Relaxed surfaces of NaWO3 (P-1)

Miller indices refer to the conventional cell with roughly a = 5.5 Å, b = 5.5 Å, c = 31.2 Å, alpha = 93.2°, beta = 91.7°, gamma = 91.2°. A slab's termination, or an adsorbate's site, needn't be the most stable one. Unless it was free, the lattice is the bulk crystal's, which may come from another functional.

A (001) slab (16 Na, 48 O and 16 W atoms), relaxed in r2SCAN:
80
Lattice="5.4803 0 0 -0.1192 5.4804 0 0 0 43.6863" pbc="T T F"
O 4.755 0.255 7.421
O 2.396 3.445 7.421
Na 2.314 0.403 7.502
Na 4.811 3.324 7.499
O 0.762 1.922 8.983
W 4.964 0.481 9.206
W 2.175 3.233 9.206
O 3.503 1.791 9.283
O 0.833 4.665 9.282
O 3.574 4.533 9.598
Na 2.234 0.481 11.172
O 5.148 0.687 11.175
O 1.972 3.044 11.175
Na 4.933 3.204 11.179
O 3.57 4.537 12.872
W 4.969 0.489 13.098
O 3.507 1.795 13.102
W 2.166 3.226 13.098
O 0.829 4.66 13.103
O 0.764 1.919 13.342
O 4.831 0.327 15.032
Na 2.209 0.505 15.03
Na 4.895 3.241 15.031
O 2.327 3.367 15.032
O 0.734 1.949 16.736
W 4.972 0.479 16.949
O 3.473 1.752 16.937
W 2.176 3.224 16.949
O 0.871 4.694 16.935
O 3.617 4.491 17.141
Na 2.261 0.454 18.903
O 5.083 0.628 18.859
O 2.029 3.11 18.859
Na 4.957 3.179 18.924
O 3.483 4.622 20.619
W 5.031 0.434 20.831
O 3.76 1.94 20.81
W 2.222 3.166 20.831
O 0.69 4.403 20.81
O 1.026 1.663 20.885
O 2.446 0.273 22.801
W 3.922 1.502 22.855
O 2.663 3.014 22.876
W 1.131 4.251 22.855
O 5.073 5.477 22.876
O 5.35 2.795 23.068
O 3.87 1.308 24.828
Na 1.211 1.482 24.783
Na 3.876 4.238 24.763
O 1.324 4.307 24.828
O 5.217 2.926 26.545
O -0.001 0.184 26.75
W 3.981 1.458 26.737
W 1.177 4.193 26.738
O 2.482 2.723 26.751
O 2.619 5.468 26.95
Na 1.263 1.431 28.656
O 4.122 1.61 28.654
O 1.027 4.05 28.654
Na 3.938 4.176 28.655
O 2.708 0.017 30.344
O 5.445 0.142 30.584
W 3.984 1.447 30.588
O 2.524 2.757 30.583
W 1.187 4.191 30.588
O 5.263 2.88 30.815
O 3.804 1.25 32.512
Na 1.238 1.455 32.514
Na 3.901 4.213 32.507
O 1.381 4.373 32.512
O 5.259 2.884 34.089
O 5.45 0.145 34.403
O 2.52 2.752 34.404
W 3.989 1.455 34.481
W 1.178 4.184 34.481
O 2.71 0.015 34.703
Na 1.158 1.534 36.184
Na 4.023 4.093 36.188
O 4.197 1.682 36.265
O 0.957 3.972 36.265
